Relaxed structures: In0.5Ga0.5As0.125P0.875/In0.5Al0.3125Ga0.1875As0.3125P0.6875 on InP(001)

Each layer is strained to the substrate's lattice, and an alloy is one quasirandom cell.

Bulk In0.5Ga0.5As0.125P0.875, strained in its (001) plane (2 As, 8 Ga, 8 In and 14 P atoms), relaxed in r2SCAN+rVV10:
32
Lattice="8.3226 0 0 0 8.3226 0 0 0 10.9537" pbc="T T T"
In 8.316 0.006 0.625
In 4.129 4.196 0.641
Ga 4.166 8.294 0.589
In 0.041 4.163 0.668
P 6.122 0.006 1.948
P 6.239 4.15 2.067
As 2.195 8.22 2.064
P 2.09 4.268 2.184
In 6.193 2.041 3.489
In 2.117 2.085 3.527
Ga 2.116 6.237 3.522
In 6.204 6.275 3.47
P 0.099 6.344 4.806
P 8.309 1.973 4.921
P 4.06 6.235 4.915
P 4.166 2.087 5.028
In 0.029 4.195 6.227
Ga 4.131 4.188 6.232
Ga 0.037 8.284 6.198
Ga 4.128 8.297 6.207
P 6.236 8.22 7.412
P 2.092 0.003 7.519
P 6.124 4.265 7.517
P 2.199 4.155 7.624
In 6.209 2.052 8.833
Ga 2.16 6.276 8.812
Ga 6.157 6.273 8.783
Ga 2.124 2.044 8.859
As 8.313 6.234 10.03
P 0.11 2.094 10.138
P 4.168 6.344 10.149
P 4.061 1.983 10.254

A superlattice of the two layers (9 Al, 9 As, 15 Ga, 24 In and 39 P atoms), relaxed in r2SCAN:
96
Lattice="8.3226 0 0 0 8.3226 0 0 0 33.1143" pbc="T T T"
In 0.038 4.206 0.625
In 0.003 8.292 0.597
Ga 4.16 8.282 0.57
In 4.129 4.201 0.657
P 6.126 8.316 1.923
P 6.253 4.161 2.057
As 2.194 8.213 2.054
P 2.074 4.277 2.172
In 6.202 2.038 3.465
In 2.106 2.087 3.509
Ga 2.114 6.236 3.52
In 6.204 6.278 3.468
P 0.098 6.345 4.808
P 8.307 1.974 4.917
P 4.059 6.235 4.913
P 4.165 2.089 5.004
In 0.027 4.194 6.231
Ga 4.131 4.184 6.23
Ga 0.036 8.286 6.196
Ga 4.127 8.302 6.201
P 6.235 8.222 7.41
P 2.09 0.004 7.518
P 6.121 4.263 7.525
P 2.2 4.152 7.632
In 6.21 2.047 8.842
Ga 2.159 6.281 8.82
Ga 6.156 6.279 8.788
Ga 2.122 2.036 8.869
As 8.31 6.236 10.045
P 0.108 2.088 10.152
P 4.168 6.357 10.16
P 4.061 1.966 10.266
In 8.307 0.005 11.603
In 0.041 4.16 11.635
In 4.13 4.193 11.572
Ga 4.167 8.291 11.59
P 6.131 0.005 12.964
P 6.221 4.146 13.01
P 2.113 4.26 13.124
As 2.176 8.214 13.059
In 2.124 2.101 14.501
In 6.185 2.073 14.481
Ga 2.115 6.204 14.493
In 6.203 6.238 14.455
P 0.104 6.167 15.786
P 8.317 2.151 15.898
P 4.052 6.24 15.908
P 4.156 2.063 16.041
Ga 0.072 4.189 17.145
Al 4.095 4.186 17.182
In 0.038 8.284 17.249
Al 4.124 8.278 17.241
As 6.249 4.277 18.424
P 2.079 4.158 18.506
P 6.125 8.21 18.548
P 2.197 8.318 18.651
Ga 2.113 6.198 19.839
Al 2.109 2.117 19.851
In 6.202 2.082 19.883
Al 6.211 6.25 19.884
P 0.014 6.239 21.051
P 0.122 2.083 21.152
P 4.148 6.128 21.178
P 4.026 2.197 21.269
In 0.037 4.196 22.586
Al 4.123 4.188 22.601
In 0.09 8.286 22.567
In 4.084 8.297 22.585
P 6.135 4.157 23.898
As 6.257 0.019 24.036
P 2.188 4.265 24.017
P 2.077 8.224 24.146
Ga 2.116 6.207 25.42
In 2.083 2.12 25.465
In 6.243 2.18 25.51
In 6.2 6.161 25.47
As 0.119 6.119 26.847
P 0.02 2.212 26.961
As 4.033 6.236 26.966
As 4.144 2.081 27.082
In 0.037 0.01 28.284
Ga 0.106 4.153 28.333
Al 4.077 4.188 28.352
Al 4.126 8.288 28.371
As 6.241 4.27 29.579
P 6.159 8.224 29.625
P 2.164 0.011 29.737
P 2.102 4.153 29.728
Al 2.112 2.07 31.022
In 6.206 2.059 31.014
Ga 2.102 6.255 30.987
Al 6.226 6.284 30.991
P 0.001 6.247 32.194
P 0.109 2.089 32.306
P 4.165 6.316 32.289
P 4.048 2.003 32.419
